Relaxed crystal structures

UFe2Al10 (Cmcm), relaxed in r2SCAN:
{"group": "Cmcm", "cell": {"a": 8.839, "b": 10.152, "c": 8.894}, "sites": [["U", "4c", 0, 0.1204, 0.25], ["Fe", "8d", 0.25, 0.25, 0], ["Al", "8e", 0.2261, 0, 0], ["Al", "8f", 0, 0.1597, 0.5975], ["Al", "8f", 0, 0.3753, 0.0512], ["Al", "8g", 0.1511, 0.6286, 0.25], ["Al", "8g", 0.2294, 0.3608, 0.25]]}
